Relaxed point defects in Zr5NbC6 (C2/m)

Each is one defect in a periodic cell, named by the atoms that it adds and removes. Nearby atoms may have rearranged, and its site needn't be the most stable one. Unless it was free, the lattice is the bulk crystal's, which may come from another functional.

Br in place of one C atom (BrC29Nb5Zr25), relaxed in r2SCAN:
60
Lattice="-7.625 0 5.3895 6.6686 4.9514 5.3928 13.3372 19.8057 10.7856" pbc="T T T"
C 0.976 1.617 1.377
Zr 1.905 3.294 2.694
C -2.861 1.63 4.027
C -0.022 3.341 4.018
C 2.898 4.951 4.024
Zr -4.781 1.684 5.359
Zr -1.912 3.303 5.395
Zr 0.948 4.951 5.394
Zr 3.821 6.59 5.367
C 4.758 8.303 6.736
C -3.793 3.351 6.766
C -0.991 4.951 6.77
C 4.728 4.951 6.762
C 1.934 6.548 6.789
C 7.575 9.903 6.756
Zr 5.609 6.762 7.974
Nb -2.872 4.951 8.072
Zr -0.017 6.578 8.115
Zr 2.841 8.27 8.111
Nb 5.722 9.903 8.093
Zr 8.574 11.561 8.087
C -1.931 6.575 9.409
C 0.933 8.28 9.421
C 3.839 9.903 9.418
C 6.646 11.513 9.41
C 9.498 13.235 9.393
Zr -0.951 8.271 10.761
Zr 1.902 9.903 10.792
Zr 4.757 11.551 10.787
Zr 10.458 14.854 10.764
Zr 13.345 19.806 10.803
Zr 7.693 13.032 10.936
C 8.531 14.854 12.147
C 11.426 16.455 12.129
C 2.876 11.503 12.159
C 5.74 13.232 12.155
C 14.313 18.189 12.162
Nb 15.475 19.806 13.319
Zr 12.277 17.995 13.367
Zr 3.835 13.175 13.495
Nb 6.658 14.854 13.475
Zr 9.51 16.487 13.504
Nb 9.527 19.806 13.488
C 4.801 14.854 14.806
C 7.602 16.477 14.814
C 10.477 18.176 14.812
C 7.652 19.806 14.807
Br 13.386 19.806 14.812
C 16.166 21.425 14.786
Zr 8.556 18.121 16.145
Zr 5.718 16.486 16.154
Zr 17.158 23.118 16.153
Zr 11.267 19.806 16.277
Zr 14.362 21.627 16.329
C 9.498 19.806 17.536
C 12.409 21.428 17.548
C 15.271 23.16 17.574
Zr 10.504 21.485 18.887
Zr 13.32 23.131 18.901
C 11.407 23.134 20.195
